Relaxed crystal structures

YTe3 (I41/amd), relaxed in r2SCAN+rVV10:
{"group": "I4_1/amd", "origin": 1, "cell": {"a": 4.315, "c": 51.642}, "sites": [["Y", "8e", 0, 0, 0.2102], ["Te", "8e", 0, 0, 0.272], ["Te", "8e", 0, 0, 0.0885], ["Te", "8e", 0, 0, 0.4115]]}

YTe3 (P21/m), relaxed in r2SCAN+rVV10:
{"group": "P2_1/m", "cell": {"a": 6.097, "b": 4.037, "c": 10.676, "beta": 97.66}, "sites": [["Y", "2e", 0.2846, 0.25, 0.654], ["Te", "2e", 0.7711, 0.25, 0.566], ["Te", "2e", 0.4242, 0.25, 0.1761], ["Te", "2e", 0.8534, 0.25, 0.1313]]}
